Relaxed structures from a DFT study of WSi2 (I4/mmm); C11b structure, under a constant hydrostatic pressure of 8 GPa, in shear on (110) along [1-11]

They can include metastable forms, forms that only their symmetry keeps from distorting, and reference structures, such as a clean host or a free molecule. Many lattices were held, and may come from another functional.

The crystal (WSi2), relaxed in r2SCAN with the lattice free, under a hydrostatic pressure of 8 GPa:
{"group": "I4/mmm", "cell": {"a": 3.174, "c": 7.731}, "sites": [["Si", "4e", 0, 0, 0.3343], ["W", "2a", 0, 0, 0]]}

The crystal (WSi2), relaxed in r2SCAN with its shear strain held at 1.4% and its other strains free, under a hydrostatic pressure of 8 GPa:
{"group": "P-1", "cell": {"a": 3.16, "b": 3.188, "c": 4.448, "alpha": 69.41, "beta": 69.61, "gamma": 89.98}, "sites": [["Si", "2i", 0.3347, 0.3347, 0.3313], ["W", "1a", 0, 0, 0]]}

The crystal (WSi2), relaxed in r2SCAN with its shear strain held at 3.5% and its other strains free, under a hydrostatic pressure of 8 GPa:
{"group": "P-1", "cell": {"a": 3.142, "b": 3.211, "c": 4.417, "alpha": 69.69, "beta": 70.2, "gamma": 89.91}, "sites": [["Si", "2i", 0.3352, 0.3353, 0.3313], ["W", "1a", 0, 0, 0]]}

The crystal (WSi2), relaxed in r2SCAN with its shear strain held at 7% and its other strains free, under a hydrostatic pressure of 8 GPa:
{"group": "P-1", "cell": {"a": 3.113, "b": 3.252, "c": 4.366, "alpha": 70.04, "beta": 71.15, "gamma": 89.64}, "sites": [["Si", "2i", 0.3361, 0.3363, 0.3312], ["W", "1a", 0, 0, 0]]}

The crystal (WSi2), relaxed in r2SCAN with its shear strain held at 10.5% and its other strains free, under a hydrostatic pressure of 8 GPa:
{"group": "P-1", "cell": {"a": 3.089, "b": 3.298, "c": 4.317, "alpha": 70.28, "beta": 72.02, "gamma": 89.19}, "sites": [["Si", "2i", 0.3367, 0.3371, 0.331], ["W", "1a", 0, 0, 0]]}

The crystal (WSi2), relaxed in r2SCAN with its shear strain held at 14% and its other strains free, under a hydrostatic pressure of 8 GPa:
{"group": "P-1", "cell": {"a": 3.069, "b": 3.344, "c": 4.273, "alpha": 70.47, "beta": 72.87, "gamma": 88.57}, "sites": [["Si", "2i", 0.3368, 0.3374, 0.3312], ["W", "1a", 0, 0, 0]]}

The crystal (WSi2), relaxed in r2SCAN with its shear strain held at 17.5% and its other strains free, under a hydrostatic pressure of 8 GPa:
{"group": "P-1", "cell": {"a": 3.051, "b": 3.394, "c": 4.233, "alpha": 70.56, "beta": 73.67, "gamma": 87.8}, "sites": [["Si", "2i", 0.3365, 0.3373, 0.3316], ["W", "1a", 0, 0, 0]]}

The crystal (WSi2), relaxed in r2SCAN with its shear strain held at 21% and its other strains free, under a hydrostatic pressure of 8 GPa:
{"group": "P-1", "cell": {"a": 3.038, "b": 3.446, "c": 4.196, "alpha": 70.61, "beta": 74.37, "gamma": 86.92}, "sites": [["Si", "2i", 0.3355, 0.337, 0.3318], ["W", "1a", 0, 0, 0]]}

The crystal (WSi2), relaxed in r2SCAN with its shear strain held at 28% and its other strains free, under a hydrostatic pressure of 8 GPa:
{"group": "P-1", "cell": {"a": 2.997, "b": 3.566, "c": 4.147, "alpha": 70.63, "beta": 75.44, "gamma": 84.91}, "sites": [["Si", "2i", 0.3312, 0.3363, 0.3326], ["W", "1a", 0, 0, 0]]}

The crystal (WSi2), relaxed in r2SCAN with its shear strain held at 24.5% and its other strains free, under a hydrostatic pressure of 8 GPa:
{"group": "P-1", "cell": {"a": 3.018, "b": 3.504, "c": 4.168, "alpha": 70.65, "beta": 74.94, "gamma": 85.96}, "sites": [["Si", "2i", 0.3338, 0.3368, 0.3322], ["W", "1a", 0, 0, 0]]}

The crystal (WSi2), relaxed in PBEsol with the lattice free, under a hydrostatic pressure of 8 GPa:
{"group": "I4/mmm", "cell": {"a": 3.167, "c": 7.745}, "sites": [["Si", "4e", 0, 0, 0.334], ["W", "2a", 0, 0, 0]]}

The crystal (WSi2), relaxed in PBEsol with its shear strain held at 1.4% and its other strains free, under a hydrostatic pressure of 8 GPa:
{"group": "P-1", "cell": {"a": 3.153, "b": 3.181, "c": 4.452, "alpha": 69.48, "beta": 69.67, "gamma": 89.99}, "sites": [["Si", "2i", 0.3344, 0.3344, 0.3319], ["W", "1a", 0, 0, 0]]}

The crystal (WSi2), relaxed in PBEsol with its shear strain held at 3.5% and its other strains free, under a hydrostatic pressure of 8 GPa:
{"group": "P-1", "cell": {"a": 3.134, "b": 3.204, "c": 4.42, "alpha": 69.75, "beta": 70.27, "gamma": 89.91}, "sites": [["Si", "2i", 0.3349, 0.3349, 0.3319], ["W", "1a", 0, 0, 0]]}

The crystal (WSi2), relaxed in PBEsol with its shear strain held at 7% and its other strains free, under a hydrostatic pressure of 8 GPa:
{"group": "P-1", "cell": {"a": 3.105, "b": 3.246, "c": 4.37, "alpha": 70.09, "beta": 71.21, "gamma": 89.64}, "sites": [["Si", "2i", 0.3357, 0.3359, 0.3318], ["W", "1a", 0, 0, 0]]}

The crystal (WSi2), relaxed in PBEsol with its shear strain held at 10.5% and its other strains free, under a hydrostatic pressure of 8 GPa:
{"group": "P-1", "cell": {"a": 3.081, "b": 3.29, "c": 4.323, "alpha": 70.36, "beta": 72.14, "gamma": 89.19}, "sites": [["Si", "2i", 0.3361, 0.3364, 0.3319], ["W", "1a", 0, 0, 0]]}

The crystal (WSi2), relaxed in PBEsol with its shear strain held at 14% and its other strains free, under a hydrostatic pressure of 8 GPa:
{"group": "P-1", "cell": {"a": 3.061, "b": 3.336, "c": 4.279, "alpha": 70.52, "beta": 73.02, "gamma": 88.58}, "sites": [["Si", "2i", 0.336, 0.3366, 0.3322], ["W", "1a", 0, 0, 0]]}

The crystal (WSi2), relaxed in PBEsol with its shear strain held at 17.5% and its other strains free, under a hydrostatic pressure of 8 GPa:
{"group": "P-1", "cell": {"a": 3.042, "b": 3.387, "c": 4.24, "alpha": 70.64, "beta": 73.79, "gamma": 87.83}, "sites": [["Si", "2i", 0.3355, 0.3365, 0.3324], ["W", "1a", 0, 0, 0]]}

The crystal (WSi2), relaxed in PBEsol with its shear strain held at 21% and its other strains free, under a hydrostatic pressure of 8 GPa:
{"group": "P-1", "cell": {"a": 3.027, "b": 3.439, "c": 4.204, "alpha": 70.7, "beta": 74.49, "gamma": 86.95}, "sites": [["Si", "2i", 0.3344, 0.3364, 0.3327], ["W", "1a", 0, 0, 0]]}

The crystal (WSi2), relaxed in PBEsol with its shear strain held at 28% and its other strains free, under a hydrostatic pressure of 8 GPa:
{"group": "P-1", "cell": {"a": 2.984, "b": 3.56, "c": 4.154, "alpha": 70.68, "beta": 75.62, "gamma": 85.0}, "sites": [["Si", "2i", 0.3304, 0.3354, 0.3334], ["W", "1a", 0, 0, 0]]}

The crystal (WSi2), relaxed in PBEsol with its shear strain held at 24.5% and its other strains free, under a hydrostatic pressure of 8 GPa:
{"group": "P-1", "cell": {"a": 3.006, "b": 3.498, "c": 4.176, "alpha": 70.74, "beta": 75.06, "gamma": 86.02}, "sites": [["Si", "2i", 0.3327, 0.336, 0.3331], ["W", "1a", 0, 0, 0]]}

The crystal (WSi2), relaxed in RPBE with the lattice free, under a hydrostatic pressure of 8 GPa:
{"group": "I4/mmm", "cell": {"a": 3.201, "c": 7.812}, "sites": [["Si", "4e", 0, 0, 0.334], ["W", "2a", 0, 0, 0]]}

The crystal (WSi2), relaxed in RPBE with its shear strain held at 1.4% and its other strains free, under a hydrostatic pressure of 8 GPa:
{"group": "P-1", "cell": {"a": 3.187, "b": 3.215, "c": 4.493, "alpha": 69.45, "beta": 69.64, "gamma": 89.98}, "sites": [["Si", "2i", 0.3343, 0.3343, 0.332], ["W", "1a", 0, 0, 0]]}

The crystal (WSi2), relaxed in RPBE with its shear strain held at 3.5% and its other strains free, under a hydrostatic pressure of 8 GPa:
{"group": "P-1", "cell": {"a": 3.169, "b": 3.238, "c": 4.46, "alpha": 69.72, "beta": 70.23, "gamma": 89.9}, "sites": [["Si", "2i", 0.3348, 0.3349, 0.332], ["W", "1a", 0, 0, 0]]}

The crystal (WSi2), relaxed in RPBE with its shear strain held at 7% and its other strains free, under a hydrostatic pressure of 8 GPa:
{"group": "P-1", "cell": {"a": 3.14, "b": 3.28, "c": 4.409, "alpha": 70.08, "beta": 71.17, "gamma": 89.63}, "sites": [["Si", "2i", 0.3357, 0.3359, 0.3319], ["W", "1a", 0, 0, 0]]}

The crystal (WSi2), relaxed in RPBE with its shear strain held at 10.5% and its other strains free, under a hydrostatic pressure of 8 GPa:
{"group": "P-1", "cell": {"a": 3.115, "b": 3.324, "c": 4.363, "alpha": 70.36, "beta": 72.1, "gamma": 89.18}, "sites": [["Si", "2i", 0.336, 0.3364, 0.3321], ["W", "1a", 0, 0, 0]]}

The crystal (WSi2), relaxed in RPBE with its shear strain held at 14% and its other strains free, under a hydrostatic pressure of 8 GPa:
{"group": "P-1", "cell": {"a": 3.095, "b": 3.37, "c": 4.319, "alpha": 70.54, "beta": 72.96, "gamma": 88.55}, "sites": [["Si", "2i", 0.3359, 0.3366, 0.3324], ["W", "1a", 0, 0, 0]]}

The crystal (WSi2), relaxed in RPBE with its shear strain held at 17.5% and its other strains free, under a hydrostatic pressure of 8 GPa:
{"group": "P-1", "cell": {"a": 3.077, "b": 3.421, "c": 4.28, "alpha": 70.67, "beta": 73.71, "gamma": 87.78}, "sites": [["Si", "2i", 0.3353, 0.3366, 0.3326], ["W", "1a", 0, 0, 0]]}

The crystal (WSi2), relaxed in RPBE with its shear strain held at 21% and its other strains free, under a hydrostatic pressure of 8 GPa:
{"group": "P-1", "cell": {"a": 3.061, "b": 3.474, "c": 4.245, "alpha": 70.77, "beta": 74.38, "gamma": 86.89}, "sites": [["Si", "2i", 0.3341, 0.3365, 0.3329], ["W", "1a", 0, 0, 0]]}

The crystal (WSi2), relaxed in RPBE with its shear strain held at 28% and its other strains free, under a hydrostatic pressure of 8 GPa:
{"group": "P-1", "cell": {"a": 3.022, "b": 3.594, "c": 4.194, "alpha": 70.78, "beta": 75.51, "gamma": 84.88}, "sites": [["Si", "2i", 0.3298, 0.3349, 0.3338], ["W", "1a", 0, 0, 0]]}

The crystal (WSi2), relaxed in RPBE with its shear strain held at 24.5% and its other strains free, under a hydrostatic pressure of 8 GPa:
{"group": "P-1", "cell": {"a": 3.041, "b": 3.533, "c": 4.217, "alpha": 70.8, "beta": 74.97, "gamma": 85.94}, "sites": [["Si", "2i", 0.3323, 0.336, 0.3333], ["W", "1a", 0, 0, 0]]}
